Relaxed structures from a DFT study of Se on C's site at the coherent twin boundary on (111) in C (Fd-3m)

They can include metastable forms and reference structures, such as a clean host or a free molecule. Learned potentials proposed many of the starting structures, and made any amorphous part.

A guest at one site (C431Se), relaxed in r2SCAN:
432
Lattice="7.5515 -4.3599 0 0 8.7197 0 0 0 37.0507" pbc="T T T"
Se 7.396 -4.271 0.096
C 3.798 -2.193 1.517
C 6.321 -2.232 1.5
C 5.06 -0.019 1.521
C 1.291 2.161 1.542
C 3.806 2.172 1.522
C 6.325 2.161 1.542
C 0.022 4.337 1.522
C 2.546 4.347 1.521
C 5.093 4.362 1.5
C 2.557 -0.015 1.554
C 1.291 6.513 1.554
C 0.14 -0.081 1.908
C 5.07 -2.927 2.028
C 6.327 -0.759 2.029
C 3.814 -0.745 2.047
C 5.065 1.436 2.044
C 1.289 3.615 2.044
C 3.821 3.62 2.029
C 2.552 5.789 2.047
C 0.058 1.425 2.134
C 2.555 1.439 2.052
C 6.346 3.597 2.134
C 0.031 5.787 2.052
C 1.357 -0.783 2.17
C 5.076 -2.931 3.588
C 3.822 -0.753 3.603
C 6.333 -0.755 3.588
C 0.048 1.446 3.645
C 2.561 1.432 3.603
C 5.071 1.43 3.596
C 1.297 3.613 3.596
C 3.82 3.613 3.588
C 6.323 3.595 3.645
C 0.04 5.785 3.603
C 2.563 5.786 3.603
C 1.352 -0.781 3.676
C 6.332 -3.656 4.128
C 5.079 -1.479 4.106
C 1.316 0.7 4.145
C 3.818 0.702 4.113
C 6.331 0.7 4.107
C 0.042 2.893 4.129
C 2.559 2.887 4.107
C 5.067 2.877 4.129
C 1.301 5.062 4.113
C 3.82 5.06 4.106
C 0.052 7.23 4.145
C 2.585 -1.493 4.157
C 6.33 -3.655 5.662
C 2.575 -1.487 5.679
C 5.077 -1.478 5.654
C 1.307 0.704 5.671
C 3.817 0.703 5.657
C 6.331 0.702 5.653
C 0.04 2.892 5.663
C 2.558 2.886 5.653
C 5.067 2.879 5.663
C 1.3 5.063 5.657
C 3.818 5.062 5.654
C 0.043 7.236 5.671
C 3.823 -2.208 6.18
C 6.333 -2.2 6.172
C 0.041 -0.024 6.174
C 2.563 -0.025 6.18
C 5.074 -0.024 6.168
C 1.3 2.161 6.173
C 3.812 2.156 6.172
C 6.33 2.154 6.173
C 0.039 4.34 6.172
C 2.557 4.337 6.168
C 5.072 4.336 6.172
C 1.303 6.513 6.18
C 3.817 -2.204 7.713
C 6.329 -2.2 7.709
C 0.036 -0.021 7.709
C 2.556 -0.021 7.713
C 5.07 -0.021 7.707
C 1.295 2.162 7.709
C 3.809 2.159 7.709
C 6.327 2.157 7.709
C 0.035 4.342 7.709
C 2.553 4.339 7.707
C 5.069 4.339 7.709
C 1.296 6.517 7.713
C 5.071 -2.928 8.228
C 1.294 -0.747 8.226
C 3.812 -0.748 8.227
C 6.327 -0.746 8.224
C 0.035 1.434 8.224
C 2.551 1.434 8.227
C 5.067 1.433 8.224
C 1.293 3.615 8.224
C 3.809 3.613 8.224
C 6.326 3.612 8.224
C 0.034 5.793 8.227
C 2.554 5.792 8.227
C 5.065 -2.924 9.788
C 1.288 -0.744 9.787
C 3.806 -0.744 9.787
C 6.322 -0.743 9.786
C 0.029 1.437 9.786
C 2.546 1.437 9.787
C 5.063 1.436 9.786
C 1.288 3.617 9.786
C 3.804 3.616 9.786
C 6.322 3.616 9.786
C 0.029 5.796 9.787
C 2.547 5.796 9.787
C 3.804 -2.196 10.303
C 6.321 -2.196 10.303
C 0.027 -0.016 10.302
C 2.545 -0.016 10.303
C 5.062 -0.016 10.303
C 1.286 2.164 10.302
C 3.803 2.164 10.303
C 6.32 2.164 10.302
C 0.027 4.344 10.303
C 2.545 4.344 10.303
C 5.062 4.343 10.303
C 1.286 6.524 10.303
C 3.799 -2.193 11.839
C 6.316 -2.193 11.838
C 0.023 -0.013 11.838
C 2.54 -0.013 11.838
C 5.057 -0.013 11.838
C 1.281 2.167 11.838
C 3.798 2.167 11.838
C 6.315 2.167 11.838
C 0.023 4.347 11.838
C 2.54 4.346 11.838
C 5.057 4.346 11.838
C 1.281 6.527 11.838
C 6.314 -3.646 12.351
C 2.538 -1.466 12.351
C 5.056 -1.466 12.351
C 1.28 0.714 12.35
C 3.797 0.714 12.351
C 6.314 0.714 12.351
C 0.021 2.894 12.351
C 2.538 2.894 12.351
C 5.055 2.894 12.351
C 1.28 5.074 12.351
C 3.797 5.074 12.351
C 0.021 7.254 12.35
C 6.309 -3.643 13.888
C 2.533 -1.463 13.888
C 5.051 -1.463 13.888
C 1.275 0.717 13.888
C 3.792 0.717 13.888
C 6.309 0.717 13.888
C 0.016 2.897 13.888
C 2.533 2.897 13.888
C 5.051 2.897 13.888
C 1.275 5.077 13.888
C 3.792 5.077 13.888
C 0.016 7.257 13.888
C 5.049 -2.915 14.4
C 1.273 -0.735 14.4
C 3.791 -0.735 14.4
C 6.308 -0.735 14.4
C 0.015 1.445 14.4
C 2.532 1.445 14.4
C 5.049 1.445 14.4
C 1.273 3.625 14.4
C 3.79 3.625 14.4
C 6.308 3.625 14.4
C 0.015 5.805 14.4
C 2.532 5.804 14.4
C 5.044 -2.912 15.937
C 1.268 -0.732 15.937
C 3.786 -0.732 15.937
C 6.303 -0.732 15.937
C 0.01 1.447 15.937
C 2.527 1.447 15.937
C 5.044 1.447 15.937
C 1.268 3.627 15.937
C 3.786 3.627 15.937
C 6.303 3.627 15.937
C 0.01 5.807 15.937
C 2.527 5.807 15.937
C 3.784 -2.185 16.449
C 6.301 -2.185 16.449
C 0.008 -0.005 16.449
C 2.525 -0.005 16.449
C 5.043 -0.005 16.449
C 1.267 2.175 16.449
C 3.784 2.175 16.449
C 6.301 2.175 16.449
C 0.008 4.355 16.449
C 2.525 4.355 16.449
C 5.043 4.355 16.449
C 1.267 6.535 16.449
C 3.779 -2.182 17.986
C 6.296 -2.182 17.986
C 0.003 -0.002 17.986
C 2.521 -0.002 17.986
C 5.038 -0.002 17.986
C 1.262 2.178 17.986
C 3.779 2.178 17.986
C 6.296 2.178 17.986
C 0.003 4.358 17.986
C 2.521 4.358 17.986
C 5.038 4.358 17.986
C 1.262 6.538 17.986
C 6.295 -3.634 18.498
C 2.519 -1.455 18.498
C 5.036 -1.455 18.498
C 1.26 0.725 18.498
C 3.778 0.725 18.498
C 6.295 0.725 18.498
C 0.002 2.905 18.498
C 2.519 2.905 18.498
C 5.036 2.905 18.498
C 1.26 5.085 18.498
C 3.778 5.085 18.498
C 0.002 7.265 18.498
C 6.29 -3.632 20.035
C 2.514 -1.452 20.035
C 5.031 -1.452 20.035
C 7.548 -1.452 20.035
C 1.256 0.728 20.035
C 3.773 0.728 20.035
C 6.29 0.728 20.035
C 2.514 2.908 20.035
C 5.031 2.908 20.035
C 7.548 2.908 20.035
C 1.256 5.088 20.035
C 3.773 5.088 20.035
C 5.03 -2.904 20.547
C 7.547 -2.904 20.547
C 1.254 -0.724 20.547
C 3.771 -0.724 20.547
C 6.288 -0.724 20.547
C 2.513 1.456 20.547
C 5.03 1.456 20.547
C 7.547 1.456 20.547
C 1.254 3.636 20.547
C 3.771 3.636 20.547
C 6.288 3.636 20.547
C 2.513 5.816 20.547
C 5.025 -2.901 22.085
C 7.542 -2.901 22.085
C 1.249 -0.721 22.085
C 3.766 -0.721 22.085
C 6.283 -0.721 22.085
C 2.508 1.459 22.085
C 5.025 1.459 22.085
C 7.542 1.459 22.085
C 1.249 3.639 22.085
C 3.766 3.639 22.085
C 6.283 3.638 22.085
C 2.508 5.818 22.085
C 7.541 -4.354 22.597
C 3.765 -2.174 22.597
C 6.282 -2.174 22.597
C 2.506 0.006 22.597
C 5.023 0.006 22.597
C 7.541 0.006 22.597
C 1.248 2.186 22.597
C 3.765 2.186 22.597
C 6.282 2.186 22.597
C 2.506 4.366 22.597
C 5.023 4.366 22.597
C 1.248 6.546 22.597
C 7.536 -4.351 24.134
C 3.76 -2.171 24.134
C 6.277 -2.171 24.134
C 2.501 0.009 24.134
C 5.019 0.009 24.134
C 7.536 0.009 24.134
C 1.243 2.189 24.134
C 3.76 2.189 24.134
C 6.277 2.189 24.134
C 2.501 4.369 24.134
C 5.019 4.369 24.134
C 1.243 6.549 24.134
C 6.276 -3.623 24.646
C 2.5 -1.443 24.646
C 5.017 -1.443 24.646
C 7.534 -1.443 24.646
C 1.241 0.737 24.646
C 3.758 0.737 24.646
C 6.276 0.736 24.646
C 2.5 2.916 24.646
C 5.017 2.916 24.646
C 7.534 2.916 24.646
C 1.241 5.096 24.646
C 3.758 5.096 24.646
C 6.271 -3.621 26.182
C 2.495 -1.44 26.181
C 5.012 -1.441 26.182
C 7.529 -1.441 26.182
C 1.236 0.74 26.182
C 3.753 0.739 26.182
C 6.271 0.739 26.182
C 2.495 2.919 26.182
C 5.012 2.919 26.182
C 7.529 2.919 26.182
C 1.236 5.099 26.182
C 3.753 5.099 26.182
C 5.011 -2.893 26.698
C 7.528 -2.893 26.698
C 1.234 -0.713 26.697
C 3.752 -0.713 26.697
C 6.269 -0.713 26.698
C 2.493 1.467 26.698
C 5.011 1.466 26.698
C 7.528 1.467 26.698
C 1.235 3.647 26.698
C 3.752 3.647 26.698
C 6.269 3.647 26.698
C 2.493 5.827 26.697
C 5.005 -2.89 28.259
C 7.522 -2.89 28.259
C 1.228 -0.709 28.257
C 3.746 -0.709 28.258
C 6.264 -0.71 28.259
C 2.488 1.47 28.259
C 5.005 1.469 28.259
C 7.522 1.47 28.259
C 3.747 3.65 28.259
C 6.264 3.65 28.259
C 1.23 3.65 28.259
C 2.487 5.83 28.258
C 6.263 -3.616 28.775
C 2.483 -1.434 28.772
C 5.003 -1.435 28.774
C 7.522 -1.435 28.775
C 1.228 0.745 28.775
C 3.745 0.744 28.775
C 6.263 0.743 28.775
C 2.487 2.924 28.775
C 5.004 2.923 28.775
C 7.52 2.924 28.775
C 1.228 5.104 28.775
C 3.744 5.104 28.774
C 6.258 -3.613 30.312
C 2.477 -1.43 30.305
C 4.997 -1.431 30.308
C 7.518 -1.433 30.31
C 1.224 0.747 30.312
C 3.74 0.747 30.312
C 6.258 0.746 30.312
C 2.483 2.927 30.312
C 4.999 2.925 30.31
C 7.516 2.926 30.312
C 1.223 5.107 30.312
C 3.738 5.108 30.308
C 7.516 -4.34 30.826
C 3.73 -2.154 30.813
C 6.257 -2.157 30.82
C 2.479 0.022 30.824
C 4.998 0.021 30.825
C 7.516 0.019 30.825
C 1.225 2.202 30.824
C 3.741 2.2 30.825
C 6.257 2.198 30.824
C 2.481 4.381 30.825
C 4.996 4.379 30.82
C 1.22 6.562 30.824
C 3.721 -2.149 32.339
C 7.512 -4.337 32.365
C 6.249 -2.153 32.353
C 2.477 0.025 32.365
C 4.994 0.023 32.364
C 7.514 0.02 32.364
C 1.222 2.205 32.362
C 3.739 2.203 32.364
C 6.253 2.199 32.362
C 2.477 4.383 32.364
C 4.988 4.384 32.353
C 1.216 6.562 32.365
C 4.966 -2.867 32.834
C 7.514 -2.879 32.869
C 1.218 -0.704 32.884
C 3.73 -0.7 32.873
C 6.253 -0.703 32.876
C 2.483 1.479 32.876
C 4.996 1.474 32.88
C 7.512 1.47 32.876
C 1.222 3.656 32.88
C 3.735 3.656 32.876
C 6.25 3.651 32.869
C 2.471 5.839 32.873
C 4.952 -2.859 34.337
C 7.504 -2.872 34.401
C 1.223 -0.706 34.434
C 3.732 -0.698 34.418
C 6.251 -0.704 34.418
C 2.489 1.482 34.416
C 4.998 1.472 34.425
C 7.512 1.463 34.416
C 1.224 3.655 34.425
C 3.735 3.658 34.418
C 6.24 3.657 34.401
C 2.47 5.836 34.418
C 6.186 -3.571 34.825
C 2.481 -1.433 34.945
C 4.981 -1.419 34.915
C 7.517 -1.431 34.933
C 3.743 0.749 34.943
C 6.256 0.741 34.943
C 1.235 0.758 34.928
C 2.486 2.931 34.943
C 4.997 2.925 34.933
C 7.513 2.911 34.928
C 1.223 5.103 34.943
C 3.72 5.116 34.915
C 6.005 -3.467 36.24
C 2.494 -1.44 36.5
C 4.984 -1.412 36.477
C 7.525 -1.444 36.479
C 3.773 0.745 36.503
C 6.262 0.715 36.501
C 1.361 0.816 36.459
C 7.525 2.772 36.458
C 2.512 2.939 36.501
C 5.013 2.924 36.479
C 1.241 5.08 36.503
C 3.714 5.109 36.477
C 6.221 -2.137 36.95
C 4.961 4.4 36.95
C 3.751 -2.166 37.01
C 2.531 0.011 37.029
C 5.014 0.011 37.013
C 7.536 -0.003 37.017
C 1.268 2.217 37.021
C 3.77 2.195 37.017
C 6.265 2.153 37.021
C 2.498 4.372 37.013
C 1.256 6.522 37.029

A guest at one site (C431Se), relaxed in r2SCAN:
432
Lattice="7.5515 -4.3599 0 0 8.7197 0 0 0 37.0507" pbc="T T T"
Se 0.157 0.09 0.095
C 6.262 -2.198 1.542
C 2.46 0.003 1.499
C 5.007 -0.012 1.52
C 7.531 -0.022 1.521
C 1.233 2.129 1.499
C 3.755 2.168 1.517
C 2.493 4.342 1.52
C 1.228 6.522 1.542
C 3.747 6.533 1.521
C 6.262 2.154 1.553
C 4.996 4.346 1.553
C 7.413 4.28 1.908
C 3.732 -0.739 2.028
C 6.264 -0.744 2.044
C 2.483 1.434 2.027
C 5.001 1.43 2.047
C 1.226 3.601 2.028
C 3.739 3.616 2.047
C 2.488 5.796 2.044
C 7.495 -2.934 2.134
C 7.522 1.428 2.051
C 4.998 5.8 2.051
C 1.207 7.957 2.134
C 6.197 3.577 2.169
C 7.505 -2.913 3.644
C 3.733 -0.746 3.588
C 6.256 -0.746 3.595
C 2.477 1.43 3.587
C 4.99 1.427 3.602
C 7.513 1.426 3.603
C 1.22 3.606 3.588
C 3.731 3.608 3.602
C 2.482 5.79 3.595
C 4.992 5.793 3.603
C 1.23 7.956 3.644
C 6.201 3.58 3.676
C 4.994 -1.472 4.106
C 7.511 -1.466 4.128
C 1.221 0.705 4.128
C 3.733 0.701 4.106
C 6.252 0.703 4.112
C 2.474 2.882 4.106
C 7.502 2.871 4.145
C 1.222 5.06 4.106
C 3.735 5.063 4.112
C 6.237 5.061 4.145
C 2.486 7.238 4.128
C 4.968 2.868 4.156
C 4.996 -1.473 5.653
C 7.513 -1.468 5.662
C 1.223 0.706 5.662
C 3.735 0.703 5.654
C 6.253 0.704 5.656
C 2.476 2.883 5.654
C 4.978 2.874 5.679
C 7.51 2.877 5.67
C 1.222 5.062 5.653
C 3.737 5.063 5.656
C 6.246 5.065 5.67
C 2.486 7.24 5.662
C 6.253 -2.198 6.173
C 2.481 -0.024 6.172
C 4.996 -0.022 6.167
C 7.514 -0.019 6.172
C 1.221 2.16 6.172
C 3.73 2.153 6.18
C 6.25 2.154 6.18
C 2.479 4.337 6.167
C 4.99 4.335 6.18
C 7.512 4.337 6.174
C 1.223 6.514 6.173
C 3.741 6.517 6.172
C 6.258 -2.197 7.709
C 2.484 -0.021 7.708
C 5 -0.02 7.707
C 7.518 -0.018 7.708
C 1.224 2.161 7.708
C 3.736 2.157 7.713
C 6.257 2.158 7.712
C 2.483 4.339 7.707
C 4.997 4.339 7.712
C 7.517 4.34 7.709
C 1.226 6.518 7.709
C 3.744 6.519 7.708
C 7.518 -2.925 8.224
C 3.744 -0.746 8.224
C 6.26 -0.744 8.224
C 2.482 1.433 8.227
C 4.999 1.433 8.226
C 7.519 1.434 8.226
C 1.226 3.615 8.224
C 3.741 3.613 8.226
C 6.259 3.613 8.225
C 2.486 5.793 8.224
C 5.002 5.794 8.226
C 1.227 7.973 8.224
C 7.524 -2.922 9.786
C 3.749 -0.743 9.786
C 6.266 -0.742 9.786
C 2.489 1.437 9.787
C 5.006 1.437 9.787
C 7.524 1.437 9.787
C 1.231 3.618 9.786
C 3.747 3.617 9.787
C 6.265 3.617 9.786
C 2.49 5.797 9.786
C 5.007 5.797 9.787
C 1.231 7.977 9.786
C 6.267 -2.195 10.302
C 2.491 -0.016 10.302
C 5.008 -0.015 10.302
C 7.526 -0.015 10.302
C 1.232 2.165 10.302
C 3.749 2.164 10.303
C 6.267 2.165 10.302
C 2.491 4.345 10.302
C 5.008 4.345 10.302
C 7.526 4.345 10.301
C 1.233 6.524 10.302
C 3.75 6.525 10.302
C 6.272 -2.192 11.838
C 2.496 -0.013 11.838
C 5.013 -0.013 11.838
C 7.53 -0.012 11.838
C 1.237 2.168 11.838
C 3.754 2.167 11.838
C 6.272 2.167 11.838
C 2.496 4.348 11.838
C 5.013 4.347 11.838
C 7.53 4.347 11.837
C 1.238 6.527 11.838
C 3.755 6.527 11.838
C 1.239 0.715 12.35
C 7.532 2.895 12.35
C 6.273 5.075 12.35
C 5.015 -1.465 12.35
C 7.532 -1.465 12.35
C 3.756 0.715 12.35
C 6.273 0.715 12.35
C 2.497 2.895 12.35
C 5.015 2.895 12.35
C 1.239 5.075 12.35
C 3.756 5.075 12.35
C 2.498 7.255 12.35
C 5.02 -1.462 13.887
C 7.537 -1.462 13.887
C 1.244 0.718 13.887
C 3.761 0.718 13.887
C 6.278 0.718 13.887
C 2.502 2.898 13.887
C 5.02 2.898 13.887
C 7.537 2.898 13.887
C 1.244 5.078 13.887
C 3.761 5.078 13.887
C 6.278 5.078 13.887
C 2.502 7.258 13.887
C 7.538 -2.914 14.399
C 3.763 -0.735 14.399
C 6.28 -0.734 14.399
C 2.504 1.445 14.399
C 5.021 1.445 14.399
C 7.538 1.445 14.399
C 1.245 3.625 14.399
C 3.763 3.625 14.399
C 6.28 3.625 14.399
C 2.504 5.805 14.399
C 5.021 5.805 14.399
C 1.245 7.985 14.399
C 7.543 -2.912 15.936
C 3.767 -0.732 15.936
C 6.285 -0.732 15.936
C 2.509 1.448 15.936
C 5.026 1.448 15.936
C 7.543 1.448 15.936
C 1.25 3.628 15.936
C 3.767 3.628 15.936
C 6.285 3.628 15.936
C 2.509 5.808 15.936
C 5.026 5.808 15.936
C 1.25 7.988 15.936
C 6.286 -2.184 16.448
C 2.51 -0.004 16.448
C 5.028 -0.004 16.448
C 7.545 -0.004 16.448
C 1.252 2.176 16.448
C 3.769 2.176 16.448
C 6.286 2.176 16.448
C 2.51 4.356 16.448
C 5.028 4.356 16.448
C 7.545 4.356 16.448
C 1.252 6.536 16.448
C 3.769 6.536 16.448
C 6.291 -2.181 17.986
C 2.515 -0.001 17.986
C 5.032 -0.001 17.986
C 7.55 -0.001 17.986
C 1.257 2.179 17.986
C 3.774 2.179 17.986
C 6.291 2.179 17.986
C 2.515 4.359 17.986
C 5.032 4.359 17.986
C 7.55 4.359 17.986
C 1.257 6.538 17.986
C 3.774 6.538 17.986
C 6.293 -3.634 18.498
C 2.517 -1.454 18.498
C 5.034 -1.454 18.498
C 1.258 0.726 18.498
C 3.775 0.726 18.498
C 6.293 0.726 18.498
C 0 2.906 18.498
C 2.517 2.906 18.498
C 5.034 2.906 18.498
C 1.258 5.086 18.498
C 3.775 5.086 18.498
C 0 7.266 18.498
C 6.297 -3.631 20.035
C 2.522 -1.451 20.035
C 5.039 -1.451 20.035
C 1.263 0.729 20.035
C 3.78 0.729 20.035
C 6.297 0.729 20.035
C 0.004 2.909 20.035
C 2.522 2.909 20.035
C 5.039 2.909 20.035
C 1.263 5.089 20.035
C 3.78 5.089 20.035
C 0.005 7.269 20.035
C 5.04 -2.903 20.547
C 1.265 -0.723 20.547
C 3.782 -0.723 20.547
C 6.299 -0.723 20.547
C 0.006 1.457 20.547
C 2.523 1.457 20.547
C 5.04 1.457 20.547
C 1.265 3.636 20.547
C 3.782 3.636 20.547
C 6.299 3.636 20.547
C 0.006 5.816 20.547
C 2.523 5.816 20.547
C 5.045 -2.9 22.084
C 1.269 -0.721 22.084
C 3.787 -0.721 22.084
C 6.304 -0.721 22.084
C 0.011 1.459 22.084
C 2.528 1.459 22.084
C 5.045 1.459 22.084
C 1.269 3.639 22.084
C 3.787 3.639 22.084
C 6.304 3.639 22.084
C 0.011 5.819 22.084
C 2.528 5.819 22.084
C 3.788 -2.173 22.596
C 6.305 -2.173 22.596
C 0.012 0.007 22.596
C 2.53 0.007 22.596
C 5.047 0.007 22.596
C 1.271 2.187 22.596
C 3.788 2.187 22.596
C 6.305 2.187 22.596
C 0.012 4.367 22.596
C 2.53 4.367 22.596
C 5.047 4.367 22.596
C 1.271 6.547 22.596
C 3.793 -2.17 24.133
C 6.31 -2.17 24.133
C 0.017 0.01 24.133
C 2.534 0.01 24.133
C 5.052 0.01 24.133
C 1.276 2.19 24.133
C 3.793 2.19 24.133
C 6.31 2.19 24.133
C 0.017 4.37 24.133
C 2.534 4.37 24.133
C 5.052 4.37 24.133
C 1.276 6.549 24.133
C 6.312 -3.622 24.645
C 2.536 -1.443 24.645
C 5.053 -1.443 24.645
C 1.277 0.737 24.646
C 3.795 0.737 24.645
C 6.312 0.737 24.645
C 0.019 2.917 24.645
C 2.536 2.917 24.645
C 5.053 2.917 24.645
C 1.277 5.097 24.645
C 3.795 5.097 24.645
C 0.019 7.277 24.645
C 6.317 -3.62 26.181
C 2.541 -1.44 26.181
C 5.058 -1.44 26.181
C 1.282 0.74 26.181
C 3.799 0.74 26.181
C 6.317 0.74 26.181
C 0.024 2.92 26.181
C 2.541 2.92 26.181
C 5.058 2.92 26.181
C 1.282 5.1 26.181
C 3.799 5.1 26.181
C 0.024 7.28 26.181
C 5.059 -2.892 26.697
C 1.284 -0.712 26.697
C 3.801 -0.713 26.697
C 6.318 -0.712 26.697
C 0.025 1.468 26.697
C 2.542 1.468 26.697
C 5.06 1.468 26.697
C 1.284 3.648 26.697
C 3.801 3.648 26.697
C 6.319 3.648 26.696
C 0.025 5.827 26.697
C 2.542 5.827 26.697
C 5.065 -2.889 28.259
C 1.289 -0.709 28.259
C 3.806 -0.709 28.258
C 6.323 -0.709 28.259
C 0.03 1.471 28.259
C 2.548 1.471 28.259
C 5.066 1.471 28.258
C 1.289 3.651 28.258
C 3.807 3.651 28.258
C 6.325 3.651 28.257
C 0.031 5.83 28.259
C 2.548 5.83 28.259
C 6.325 -3.615 28.775
C 2.549 -1.436 28.774
C 5.066 -1.435 28.775
C 1.29 0.745 28.775
C 3.809 0.745 28.773
C 6.325 0.745 28.775
C 0.031 2.925 28.774
C 2.55 2.926 28.773
C 5.069 2.927 28.772
C 1.29 5.104 28.775
C 3.808 5.105 28.775
C 0.033 7.285 28.775
C 6.329 -3.612 30.312
C 2.553 -1.434 30.309
C 5.07 -1.432 30.311
C 1.295 0.747 30.311
C 3.815 0.748 30.307
C 6.33 0.748 30.312
C 0.035 2.928 30.309
C 2.556 2.929 30.307
C 5.076 2.93 30.305
C 1.295 5.106 30.311
C 3.812 5.107 30.312
C 0.037 7.287 30.312
C 3.812 -2.159 30.824
C 6.328 -2.157 30.823
C 0.037 0.021 30.825
C 2.557 0.02 30.819
C 5.072 0.022 30.824
C 1.296 2.204 30.819
C 3.823 2.207 30.812
C 6.333 2.203 30.824
C 0.036 4.38 30.824
C 2.555 4.382 30.824
C 5.074 4.383 30.824
C 1.296 6.559 30.823
C 3.832 2.212 32.339
C 3.814 -2.157 32.363
C 6.331 -2.155 32.361
C 0.041 0.023 32.365
C 2.565 0.025 32.352
C 5.076 0.024 32.363
C 1.304 2.208 32.352
C 6.336 2.203 32.365
C 0.039 4.381 32.363
C 2.559 4.384 32.363
C 5.076 4.386 32.365
C 1.3 6.559 32.361
C 2.587 1.493 32.833
C 5.07 -2.88 32.876
C 1.303 -0.708 32.868
C 3.817 -0.703 32.875
C 6.331 -0.703 32.879
C 0.039 1.482 32.868
C 5.082 1.48 32.872
C 1.3 3.657 32.875
C 3.823 3.661 32.872
C 6.335 3.657 32.884
C 0.041 5.831 32.876
C 2.557 5.834 32.879
C 2.6 1.501 34.336
C 5.064 -2.877 34.415
C 1.313 -0.703 34.401
C 3.818 -0.702 34.417
C 6.329 -0.705 34.425
C 0.048 1.488 34.401
C 5.083 1.477 34.417
C 1.302 3.657 34.417
C 3.821 3.663 34.417
C 6.33 3.654 34.434
C 0.041 5.824 34.415
C 2.555 5.833 34.425
C 1.367 0.789 34.825
C 6.318 -3.601 34.928
C 2.556 -1.434 34.933
C 5.067 -1.428 34.943
C 6.33 0.744 34.943
C 3.833 0.757 34.914
C 0.036 2.93 34.933
C 2.572 2.941 34.914
C 5.072 2.928 34.945
C 1.297 5.101 34.943
C 3.81 5.109 34.943
C 0.04 7.272 34.928
C 1.548 0.894 36.239
C 6.192 -3.543 36.458
C 2.54 -1.435 36.479
C 5.041 -1.42 36.501
C 3.838 0.75 36.476
C 6.312 0.72 36.503
C 0.028 2.917 36.479
C 2.569 2.949 36.476
C 5.059 2.921 36.5
C 1.291 5.075 36.501
C 3.78 5.106 36.503
C 0.028 7.133 36.458
C 2.592 0.041 36.949
C 1.332 2.224 36.949
C 3.783 -2.164 37.016
C 6.285 -2.142 37.02
C 5.055 0.012 37.012
C 3.802 2.195 37.009
C 6.297 2.163 37.028
C 0.017 4.358 37.016
C 2.539 4.371 37.012
C 5.022 4.371 37.028
C 1.287 6.514 37.02
